Relaxed structures from a DFT study of interstitial H in C (Fd-3m)

They can include metastable forms, forms that only their symmetry keeps from distorting, and reference structures, such as a clean host or a free molecule. Many lattices were held, and may come from another functional. Learned potentials proposed many of the starting structures, and made any amorphous part.

A supercell with the defect (96 C and 1 H atoms, charge -1), relaxed in r2SCAN:
97
Lattice="-7.1196 3.5598 3.5598 -7.1196 -5.3397 1.7799 0 1.7799 8.8994" pbc="T T T"
C -4.007 -2.215 1.335
C -2.242 -0.436 1.317
C -6.674 -4.891 2.227
C -4.898 -3.101 2.239
C -3.125 -1.33 2.218
C -1.359 0.442 2.204
C -4.893 0.466 2.214
C -7.565 -4.007 3.114
C -5.782 -2.221 3.118
C -7.554 -0.438 3.109
C -4.006 -0.438 3.108
C -5.776 1.342 3.109
C -2.2 1.338 3.135
C -10.192 -3.11 4.049
C -6.673 -3.122 4.011
C -8.441 -1.33 4.01
C -4.898 -1.338 4.001
C -6.672 0.445 3.995
C -3.114 0.447 4.005
C -8.459 2.231 3.995
C -4.891 2.229 4.008
C -11.108 -2.211 4.917
C -7.554 -2.23 4.901
C -5.782 -0.459 4.88
C -9.339 -0.442 4.897
C -2.228 -0.449 4.891
C -7.569 1.332 4.88
C -4.005 1.331 4.892
C -5.788 3.111 4.892
C -8.437 -3.124 5.803
C -10.23 -1.332 5.799
C -6.672 -1.345 5.785
C -8.459 0.442 5.782
C -4.902 0.418 5.759
C -1.331 0.443 5.783
C -6.69 2.211 5.762
C -3.123 2.222 5.792
C -5.789 1.287 6.627
C -7.607 3.11 6.63
C -7.545 -4.023 6.68
C -9.34 -2.231 6.684
C -5.776 -2.23 6.68
C -7.569 -0.459 6.671
C -11.127 -0.445 6.684
C -4.004 -0.447 6.67
C -9.357 1.33 6.669
C -2.224 1.334 6.674
C -4.95 2.169 7.513
C -6.725 3.953 7.517
C -6.652 -3.125 7.573
C -12.022 -1.342 7.571
C -8.459 -1.345 7.571
C -4.891 -1.332 7.569
C -10.245 0.438 7.57
C -6.691 0.421 7.551
C -3.122 0.451 7.562
C -8.48 2.211 7.552
C -6.007 2.884 8.231
C -5.788 -0.448 8.45
C -7.609 1.289 8.45
C -4.027 1.345 8.446
C -11.146 -2.235 8.465
C -7.557 -2.231 8.457
C -12.905 -0.466 8.465
C -9.363 -0.463 8.463
C -11.125 1.33 8.46
H -5.339 3.559 8.899
C -8.455 -3.114 9.345
C -6.675 -1.333 9.349
C -8.48 0.422 9.341
C -4.903 0.45 9.339
C -10.232 2.226 9.347
C -6.726 2.175 9.296
C -3.134 2.243 9.339
C -10.255 -1.341 9.362
C -12.011 0.435 9.365
C -9.348 -2.223 10.236
C -7.566 -0.446 10.232
C -5.787 1.345 10.214
C -9.319 1.358 10.238
C -7.544 3.12 10.217
C -5.777 -2.198 10.26
C -11.073 -0.395 10.283
C -3.954 3.167 10.282
C -8.451 -1.331 11.128
C -10.19 0.491 11.129
C -6.674 0.45 11.118
C -8.436 2.243 11.116
C -6.653 4.015 11.113
C -11.791 -1.105 11.347
C -9.318 -0.431 12.026
C -11.108 1.359 12.027
C -9.339 3.125 12.007
C -7.556 4.898 12.007
C -12.849 -0.389 12.066
C -10.23 2.239 12.908
C -12.01 0.493 12.952

A supercell with the defect (96 C and 1 H atoms, charge -1), relaxed in HSE06:
97
Lattice="-7.1196 3.5598 3.5598 -7.1196 -5.3397 1.7799 0 1.7799 8.8994" pbc="T T T"
C -4.007 -2.215 1.335
C -2.242 -0.436 1.317
C -6.674 -4.891 2.227
C -4.897 -3.101 2.239
C -3.125 -1.33 2.218
C -1.36 0.442 2.204
C -4.893 0.466 2.214
C -7.566 -4.007 3.114
C -5.782 -2.221 3.118
C -7.554 -0.438 3.109
C -4.006 -0.438 3.108
C -5.776 1.342 3.109
C -2.2 1.338 3.136
C -10.191 -3.109 4.05
C -6.673 -3.122 4.011
C -8.441 -1.33 4.01
C -4.897 -1.339 4.001
C -6.672 0.445 3.996
C -3.113 0.447 4.005
C -8.459 2.231 3.995
C -4.891 2.229 4.007
C -11.109 -2.211 4.917
C -7.554 -2.23 4.901
C -5.782 -0.459 4.88
C -9.34 -0.442 4.897
C -2.228 -0.449 4.891
C -7.569 1.332 4.88
C -4.005 1.331 4.892
C -5.788 3.111 4.892
C -8.437 -3.123 5.803
C -10.23 -1.332 5.799
C -6.672 -1.344 5.785
C -8.459 0.442 5.782
C -4.902 0.418 5.758
C -1.331 0.443 5.783
C -6.69 2.211 5.763
C -3.122 2.222 5.791
C -5.79 1.287 6.626
C -7.608 3.109 6.63
C -7.545 -4.023 6.679
C -9.34 -2.231 6.684
C -5.776 -2.229 6.68
C -7.569 -0.459 6.671
C -11.127 -0.445 6.684
C -4.005 -0.447 6.67
C -9.357 1.33 6.669
C -2.224 1.334 6.674
C -4.949 2.168 7.511
C -6.726 3.954 7.516
C -6.652 -3.124 7.574
C -12.022 -1.342 7.57
C -8.459 -1.345 7.571
C -4.891 -1.332 7.569
C -10.244 0.438 7.57
C -6.69 0.421 7.552
C -3.122 0.451 7.562
C -8.48 2.211 7.552
C -6.01 2.882 8.229
C -5.788 -0.448 8.45
C -7.61 1.288 8.449
C -4.027 1.345 8.445
C -11.146 -2.235 8.465
C -7.557 -2.23 8.456
C -12.906 -0.466 8.465
C -9.363 -0.463 8.462
C -11.125 1.33 8.46
H -5.338 3.559 8.899
C -8.455 -3.114 9.345
C -6.675 -1.333 9.349
C -8.48 0.422 9.341
C -4.903 0.45 9.339
C -10.232 2.226 9.347
C -6.727 2.173 9.297
C -3.134 2.243 9.339
C -10.254 -1.34 9.362
C -12.011 0.435 9.365
C -9.348 -2.223 10.236
C -7.567 -0.446 10.232
C -5.788 1.345 10.214
C -9.319 1.358 10.238
C -7.544 3.12 10.216
C -5.777 -2.198 10.261
C -11.071 -0.394 10.282
C -3.953 3.166 10.283
C -8.451 -1.331 11.128
C -10.189 0.492 11.129
C -6.674 0.45 11.118
C -8.436 2.243 11.116
C -6.653 4.015 11.114
C -11.789 -1.102 11.35
C -9.319 -0.432 12.026
C -11.108 1.359 12.027
C -9.339 3.125 12.008
C -7.557 4.898 12.007
C -12.85 -0.388 12.068
C -10.229 2.239 12.908
C -12.009 0.493 12.952

A supercell with the defect (96 C and 1 H atoms, charge -1), relaxed in PBEsol:
97
Lattice="-7.1196 3.5598 3.5598 -7.1196 -5.3397 1.7799 0 1.7799 8.8994" pbc="T T T"
C -4.007 -2.216 1.334
C -2.242 -0.437 1.317
C -6.674 -4.891 2.227
C -4.897 -3.101 2.239
C -3.125 -1.33 2.218
C -1.36 0.442 2.204
C -4.893 0.465 2.214
C -7.566 -4.007 3.114
C -5.782 -2.221 3.118
C -7.554 -0.438 3.109
C -4.006 -0.438 3.108
C -5.776 1.342 3.109
C -2.199 1.337 3.136
C -10.192 -3.109 4.049
C -6.673 -3.122 4.011
C -8.442 -1.33 4.01
C -4.897 -1.339 4.001
C -6.672 0.445 3.996
C -3.113 0.447 4.005
C -8.459 2.232 3.995
C -4.891 2.229 4.008
C -11.109 -2.211 4.916
C -7.555 -2.23 4.901
C -5.782 -0.459 4.88
C -9.339 -0.442 4.897
C -2.228 -0.449 4.891
C -7.569 1.332 4.881
C -4.005 1.331 4.892
C -5.788 3.11 4.892
C -8.437 -3.123 5.803
C -10.23 -1.332 5.799
C -6.672 -1.344 5.785
C -8.459 0.442 5.782
C -4.902 0.418 5.758
C -1.331 0.443 5.783
C -6.69 2.211 5.763
C -3.123 2.222 5.791
C -5.79 1.287 6.627
C -7.607 3.109 6.63
C -7.544 -4.022 6.68
C -9.34 -2.232 6.684
C -5.776 -2.23 6.68
C -7.569 -0.459 6.671
C -11.127 -0.445 6.683
C -4.004 -0.447 6.67
C -9.357 1.33 6.669
C -2.224 1.334 6.674
C -4.946 2.168 7.512
C -6.726 3.956 7.517
C -6.653 -3.125 7.573
C -12.023 -1.342 7.57
C -8.459 -1.345 7.571
C -4.891 -1.332 7.569
C -10.244 0.438 7.57
C -6.69 0.421 7.552
C -3.122 0.45 7.562
C -8.48 2.212 7.553
C -6.011 2.88 8.228
C -5.788 -0.448 8.45
C -7.609 1.289 8.449
C -4.026 1.345 8.445
C -11.145 -2.235 8.465
C -7.557 -2.23 8.457
C -12.905 -0.465 8.465
C -9.363 -0.464 8.462
C -11.125 1.33 8.46
H -5.341 3.56 8.9
C -8.455 -3.114 9.345
C -6.675 -1.333 9.349
C -8.48 0.422 9.341
C -4.903 0.45 9.339
C -10.232 2.226 9.347
C -6.727 2.174 9.3
C -3.135 2.242 9.339
C -10.255 -1.341 9.361
C -12.011 0.435 9.364
C -9.348 -2.223 10.236
C -7.566 -0.446 10.232
C -5.787 1.345 10.215
C -9.318 1.358 10.237
C -7.544 3.121 10.218
C -5.777 -2.198 10.261
C -11.072 -0.394 10.279
C -3.953 3.163 10.282
C -8.451 -1.331 11.128
C -6.674 0.45 11.119
C -10.19 0.491 11.129
C -8.436 2.243 11.117
C -6.654 4.015 11.113
C -11.788 -1.101 11.351
C -9.319 -0.432 12.026
C -11.108 1.359 12.027
C -9.339 3.125 12.007
C -7.556 4.898 12.007
C -12.852 -0.388 12.067
C -10.229 2.239 12.908
C -12.009 0.493 12.952

A supercell with the defect (96 C and 1 H atoms, charge -1), relaxed in RPBE:
97
Lattice="-7.1196 3.5598 3.5598 -7.1196 -5.3397 1.7799 0 1.7799 8.8994" pbc="T T T"
C -4.007 -2.216 1.334
C -2.242 -0.437 1.317
C -6.674 -4.891 2.227
C -4.897 -3.101 2.239
C -3.124 -1.33 2.218
C -1.36 0.442 2.204
C -4.893 0.465 2.214
C -7.566 -4.007 3.114
C -5.782 -2.221 3.118
C -7.554 -0.438 3.109
C -4.006 -0.438 3.109
C -5.776 1.342 3.109
C -2.2 1.337 3.136
C -10.192 -3.109 4.048
C -6.673 -3.122 4.011
C -8.442 -1.33 4.01
C -4.897 -1.339 4.001
C -6.672 0.445 3.996
C -3.113 0.447 4.005
C -8.459 2.231 3.995
C -4.891 2.229 4.007
C -11.109 -2.211 4.916
C -7.555 -2.23 4.901
C -5.782 -0.459 4.88
C -9.34 -0.442 4.897
C -2.228 -0.449 4.891
C -7.569 1.332 4.881
C -4.005 1.331 4.892
C -5.788 3.111 4.892
C -8.437 -3.123 5.803
C -10.23 -1.332 5.799
C -6.672 -1.344 5.785
C -8.459 0.442 5.782
C -4.902 0.418 5.759
C -1.331 0.443 5.783
C -6.69 2.211 5.763
C -3.123 2.222 5.791
C -5.789 1.288 6.627
C -7.606 3.109 6.631
C -7.545 -4.022 6.68
C -9.34 -2.231 6.684
C -5.776 -2.23 6.68
C -7.569 -0.459 6.671
C -11.127 -0.445 6.683
C -4.004 -0.447 6.67
C -9.357 1.33 6.669
C -2.224 1.334 6.674
C -4.946 2.169 7.512
C -6.725 3.956 7.517
C -6.654 -3.125 7.573
C -12.022 -1.342 7.57
C -8.459 -1.345 7.571
C -4.891 -1.332 7.569
C -10.244 0.438 7.57
C -6.69 0.421 7.552
C -3.122 0.45 7.562
C -8.479 2.212 7.553
C -6.009 2.883 8.23
C -5.788 -0.448 8.45
C -7.608 1.289 8.449
C -4.026 1.345 8.446
C -11.145 -2.235 8.465
C -7.557 -2.23 8.456
C -12.906 -0.465 8.465
C -9.363 -0.463 8.462
C -11.125 1.33 8.46
H -5.34 3.56 8.9
C -8.455 -3.114 9.345
C -6.675 -1.333 9.349
C -8.48 0.422 9.341
C -4.903 0.45 9.339
C -10.232 2.226 9.347
C -6.726 2.175 9.299
C -3.134 2.242 9.339
C -10.255 -1.341 9.361
C -12.011 0.435 9.363
C -9.348 -2.223 10.236
C -7.566 -0.446 10.232
C -5.787 1.345 10.215
C -9.319 1.358 10.237
C -7.544 3.121 10.218
C -5.778 -2.198 10.26
C -11.073 -0.395 10.279
C -3.954 3.163 10.282
C -8.451 -1.331 11.128
C -6.674 0.45 11.119
C -10.19 0.491 11.129
C -8.436 2.243 11.117
C -6.654 4.015 11.113
C -11.79 -1.103 11.348
C -9.319 -0.432 12.026
C -11.108 1.359 12.027
C -9.339 3.125 12.008
C -7.557 4.898 12.007
C -12.852 -0.389 12.066
C -10.23 2.239 12.908
C -12.009 0.492 12.951
